Relaxed point defects in Cu2SiSe3 (Cc)

Each is one defect in a periodic cell, named by the atoms that it adds and removes. Nearby atoms may have rearranged, and its site needn't be the most stable one. Unless it was free, the lattice is the bulk crystal's, which may come from another functional.

Cu in place of one Si atom (Cu17Se24Si7, charge -3), loosely relaxed in r2SCAN:
48
Lattice="-5.4089 5.8645 6.3741 -5.4089 -5.8645 6.3741 7.9401 5.8645 6.2824" pbc="T T T"
Se -0.959 -0.971 3.215
Cu -2.019 1.005 4.006
Cu 1.213 2.844 3.994
Se 4.563 4.938 6.231
Se -2.042 4.931 6.26
Se -2.071 1.004 6.408
Se 1.255 2.837 6.398
Se -5.438 2.88 6.434
Si 0.1 0.993 7.028
Cu -3.057 -1.045 7.14
Cu -3.141 3.009 7.149
Cu 0.207 4.842 7.117
Cu 6.912 4.912 7.082
Cu 3.535 2.977 7.155
Se 0.228 0.914 9.43
Se 3.582 6.783 9.422
Se -6.444 -2.866 9.512
Se -6.442 0.921 9.513
Se 3.587 2.992 9.531
Se -3.08 6.782 9.504
Se -3.122 -1.003 9.579
Se -3.149 3.026 9.564
Se 0.262 4.874 9.56
Si -0.949 -1.02 10.199
Si 2.441 4.826 10.19
Si -4.19 4.954 10.247
Cu 2.527 0.995 10.328
Cu -0.866 2.885 10.285
Cu 2.483 8.749 10.308
Si -7.544 -1.068 10.365
Cu -4.134 1.008 10.387
Cu -7.45 2.933 10.411
Cu -0.835 6.834 10.374
Se 2.548 4.9 12.605
Se 2.445 1.002 12.656
Se -7.465 2.873 12.745
Se -0.909 2.885 12.697
Se -4.116 4.951 12.693
Se -4.176 1.018 12.804
Se -0.755 6.865 12.772
Cu -8.664 0.979 13.449
Si -1.992 1.019 13.365
Cu 1.393 2.939 13.401
Si 1.429 6.859 13.393
Cu -5.279 3.034 13.519
Cu -1.819 4.904 13.566
Se -5.222 2.996 15.942
Se -1.788 4.858 15.951

Cu in place of one Si atom (Cu17Se24Si7, charge -2, atomic moments summing to 0.9 μB), loosely relaxed in r2SCAN:
48
Lattice="-5.4089 5.8645 6.3741 -5.4089 -5.8645 6.3741 7.9401 5.8645 6.2824" pbc="T T T"
Se -0.973 -0.968 3.202
Cu -2.021 1.006 4.012
Cu 1.207 2.852 4.009
Se -2.042 4.925 6.244
Se 4.555 4.926 6.241
Se -2.063 1.003 6.412
Se 1.266 2.849 6.404
Se -5.44 2.883 6.426
Si 0.11 1.002 7.026
Cu -3.146 3.006 7.149
Cu 0.205 4.846 7.116
Cu 6.881 4.918 7.065
Cu -3.056 -1.045 7.17
Cu 3.537 2.958 7.175
Se 0.237 0.926 9.441
Se 3.582 6.784 9.423
Se -6.444 -2.866 9.524
Se -6.44 0.928 9.498
Se -3.099 6.795 9.508
Se -3.119 -0.999 9.593
Se -3.15 3.026 9.557
Se 3.586 2.986 9.553
Se 0.255 4.87 9.557
Si -0.942 -1.013 10.201
Si 2.431 4.833 10.197
Si -4.203 4.945 10.233
Si -7.55 -1.056 10.347
Cu 2.526 0.984 10.334
Cu -0.876 2.891 10.295
Cu 2.478 8.748 10.305
Cu -4.137 1.012 10.384
Cu -7.456 2.943 10.405
Cu -0.84 6.84 10.361
Se 2.548 4.896 12.608
Se 2.479 0.988 12.672
Se -7.458 2.89 12.743
Se -0.886 2.871 12.703
Se -4.115 4.953 12.669
Se -4.173 1.015 12.794
Se -0.768 6.856 12.757
Si -1.989 1.012 13.375
Cu 1.401 2.901 13.419
Si 1.421 6.861 13.377
Cu -8.625 1.008 13.461
Cu -5.26 3.035 13.524
Cu -1.82 4.884 13.55
Se -5.225 2.992 15.93
Se -1.795 4.856 15.937

Si in place of one Se atom (Cu16Se23Si9, charge -2), relaxed in r2SCAN:
48
Lattice="-5.4089 5.8645 6.3741 -5.4089 -5.8645 6.3741 7.9401 5.8645 6.2824" pbc="T T T"
Se -1.003 -0.985 3.214
Cu -2.097 0.985 3.995
Cu 1.216 2.908 3.964
Si 4.688 4.85 6.34
Se -2.055 4.953 6.288
Se -2.058 1.004 6.401
Se -5.401 2.849 6.441
Se 1.259 2.864 6.363
Se -5.384 -4.899 6.467
Si 0.117 1.036 7.051
Cu 3.545 3.06 7.1
Cu 6.822 4.86 7.073
Cu -3.108 -0.984 7.174
Cu -3.122 2.988 7.205
Cu 0.273 4.882 7.151
Se 0.222 0.894 9.422
Se 3.545 6.804 9.421
Se -6.439 0.927 9.482
Se 3.524 2.998 9.527
Se -3.088 6.81 9.465
Se -6.487 -2.861 9.583
Se -3.084 -0.996 9.561
Se -3.127 3.003 9.592
Se 0.244 4.86 9.57
Si -7.603 -1.007 10.249
Si -4.245 4.868 10.236
Si 2.432 4.878 10.168
Cu 2.51 1.005 10.335
Cu -7.529 2.9 10.34
Cu -0.825 2.853 10.348
Cu -0.768 6.878 10.35
Cu 2.429 8.738 10.318
Si -0.936 -1.028 10.43
Cu -4.128 0.968 10.387
Se 2.524 4.925 12.59
Se -4.124 4.972 12.647
Se -7.487 2.897 12.738
Se -0.866 2.874 12.74
Se -4.126 1.034 12.777
Se -0.799 6.866 12.76
Si -1.882 0.865 13.29
Si 1.383 6.875 13.345
Si -8.61 1.048 13.414
Cu 1.415 2.949 13.453
Cu -5.213 3.018 13.514
Cu -1.822 4.872 13.535
Se -5.227 3.028 15.887
Se -1.85 4.865 15.948

Si in place of one Cu atom (Cu15Se24Si9, charge +3), relaxed in r2SCAN:
48
Lattice="-5.4089 5.8645 6.3741 -5.4089 -5.8645 6.3741 7.9401 5.8645 6.2824" pbc="T T T"
Se -1.047 -1.008 3.237
Se -1.044 2.973 3.234
Si 1.155 2.93 4.041
Cu -2.055 0.954 4.065
Se 4.635 4.945 6.245
Se -2.066 4.96 6.321
Se -5.413 -4.889 6.417
Se -5.428 2.863 6.406
Se 1.227 2.91 6.369
Se -2.123 1.004 6.457
Si 0.047 0.903 7.049
Cu -3.156 -1.026 7.136
Cu 3.545 3.003 7.091
Cu 6.933 4.847 7.124
Cu -3.184 3.011 7.195
Cu 0.239 4.953 7.151
Se 0.232 0.933 9.447
Se 3.597 6.787 9.42
Se -6.415 0.967 9.468
Se 3.495 2.986 9.472
Se 0.222 4.87 9.536
Se -3.126 6.83 9.534
Se -3.134 -1.025 9.579
Se -3.084 3.053 9.575
Si 2.41 4.859 10.162
Si -0.831 -1.058 10.251
Si -7.586 -0.879 10.311
Cu 2.559 0.966 10.298
Cu -7.59 2.889 10.329
Si -4.321 4.802 10.313
Cu 2.506 8.726 10.306
Cu -4.124 1.038 10.359
Cu -0.817 2.888 10.368
Cu -0.803 6.855 10.353
Se 2.503 4.936 12.573
Se -4.091 1.029 12.749
Se -7.489 2.89 12.724
Se -4.131 4.902 12.689
Se -0.811 6.859 12.74
Se -0.785 2.879 12.751
Si -8.647 1.071 13.33
Si 1.374 6.885 13.321
Si -1.919 1.03 13.393
Cu 1.487 2.947 13.486
Cu -5.241 2.955 13.537
Cu -1.806 4.867 13.525
Se -5.18 2.966 15.911
Se -1.787 4.832 15.92

Si in place of one Cu atom (Cu15Se24Si9, charge +2, atomic moments summing to 0.7 μB), relaxed in r2SCAN:
48
Lattice="-5.4089 5.8645 6.3741 -5.4089 -5.8645 6.3741 7.9401 5.8645 6.2824" pbc="T T T"
Se -1.019 -0.982 3.232
Cu -2.048 0.988 4.045
Si 1.128 2.851 4.043
Se -2.085 4.932 6.266
Se 4.63 4.954 6.252
Se -5.397 -4.866 6.446
Se -2.107 0.977 6.442
Se -5.43 2.87 6.407
Se 1.203 2.923 6.458
Si 0.064 0.934 7.049
Cu 3.531 3.01 7.111
Cu 6.934 4.862 7.118
Cu -3.146 -1.037 7.179
Cu -3.173 2.978 7.189
Cu 0.199 4.957 7.184
Se 0.223 0.928 9.445
Se -2.932 6.619 9.377
Se 3.59 6.796 9.427
Se -6.44 0.963 9.473
Se 3.543 2.994 9.499
Se -6.546 -2.812 9.607
Se -3.126 -1.014 9.611
Se -3.116 2.967 9.569
Se 0.255 4.856 9.571
Si -4.262 4.801 10.227
Si 2.438 4.85 10.18
Si -0.866 -1.038 10.251
Si -7.668 -0.881 10.27
Cu 2.535 1.013 10.328
Cu -0.847 2.882 10.341
Cu 2.488 8.74 10.304
Cu -4.163 0.999 10.388
Cu -7.538 2.909 10.355
Cu -0.696 6.873 10.376
Se -4.111 4.946 12.631
Se 2.515 4.945 12.592
Se -7.494 2.869 12.746
Se -0.802 2.874 12.73
Se -0.811 6.874 12.748
Se -4.119 1.028 12.777
Si 1.375 6.892 13.337
Si -8.618 1.012 13.363
Si -1.936 1.033 13.396
Cu -5.224 3.01 13.505
Cu 1.468 2.972 13.492
Cu -1.812 4.868 13.511
Se -5.185 3.004 15.889
Se -1.878 4.879 15.905
